Relaxed structures: Im-3m Fe(100) on P-6m2 WN(10-12)

2 cells of Fe(100) on 1 of WN(10-12), with [001] along [1-210]; the film is strained by +0.0% and −0.4% in the plane and +0.2% along its normal. The learned potential PET-MAD placed the film on the substrate, for up to three pairs of terminations. DFT then relaxed up to 6 Å on each side of the interface, with the rest of the substrate held and the rest of the film rigid, and the same atoms of each slab alone.

The interface (Fe18N10W10), relaxed in r2SCAN+rVV10:
38
Lattice="2.8449 0 0 0 5.7113 0 0 0 38.4" pbc="T T F"
N 0.001 4.774 6.904
W 1.426 3.651 7.638
N 1.424 1.555 8.066
W 0.001 0.154 8.693
N 0.004 3.664 9.267
W 1.425 2.228 10.038
N 1.422 0.119 10.373
W 0.001 4.408 11.242
N 0 2.233 11.659
W 1.422 0.795 12.48
N 1.422 4.359 12.895
W 0 2.938 13.709
N 0 0.767 14.161
W 1.422 5.044 14.973
N 1.423 2.929 15.334
W 0 1.534 16.21
N 0 5.039 16.6
W 1.422 3.679 17.52
N 1.423 1.602 17.812
W 0.001 0.09 18.59
Fe 1.423 1.785 20.01
Fe 1.423 4.36 20.141
Fe 0.001 0.26 21.484
Fe 0.001 3.063 21.584
Fe 1.424 1.639 22.963
Fe 1.424 4.538 22.955
Fe 0.001 0.232 24.394
Fe 0.001 3.091 24.393
Fe 1.424 1.66 25.823
Fe 1.424 4.516 25.823
Fe 0.001 0.232 27.254
Fe 0.001 3.088 27.254
Fe 1.424 1.66 28.684
Fe 1.424 4.516 28.684
Fe 0.001 0.232 30.114
Fe 0.001 3.088 30.114
Fe 1.424 1.66 31.544
Fe 1.424 4.516 31.544

The strained slab of Im-3m Fe(100) alone (Fe18), relaxed in r2SCAN+rVV10:
18
Lattice="2.8449 0 0 0 5.7113 0 0 0 25.6" pbc="T T F"
Fe 1.423 1.645 7.127
Fe 1.423 4.501 7.127
Fe 0 0.218 8.488
Fe 0 3.073 8.488
Fe 1.423 1.646 9.941
Fe 1.423 4.501 9.941
Fe 0 0.218 11.378
Fe 0 3.073 11.378
Fe 1.423 1.645 12.8
Fe 1.423 4.501 12.8
Fe 0 0.218 14.23
Fe 0 3.073 14.23
Fe 1.423 1.645 15.66
Fe 1.423 4.501 15.66
Fe 0 0.218 17.09
Fe 0 3.073 17.09
Fe 1.423 1.645 18.52
Fe 1.423 4.501 18.52
